Relaxed crystal structures

Co3Rh4In (Im-3m), relaxed in r2SCAN:
{"group": "Im-3m", "cell": {"a": 6.069}, "sites": [["In", "2a", 0, 0, 0], ["Co", "6b", 0, 0.5, 0.5], ["Rh", "8c", 0.25, 0.25, 0.25]]}

MgCo3Rh4 (Im-3m), relaxed in r2SCAN:
{"group": "Im-3m", "cell": {"a": 5.974}, "sites": [["Mg", "2a", 0, 0, 0], ["Co", "6b", 0, 0.5, 0.5], ["Rh", "8c", 0.25, 0.25, 0.25]]}

LiCo3Rh4 (P4/mmm), relaxed in r2SCAN:
{"group": "P4/mmm", "cell": {"a": 5.888, "c": 2.943}, "sites": [["Li", "1a", 0, 0, 0], ["Co", "2f", 0, 0.5, 0], ["Co", "1c", 0.5, 0.5, 0], ["Rh", "4k", 0.2494, 0.2494, 0.5]]}
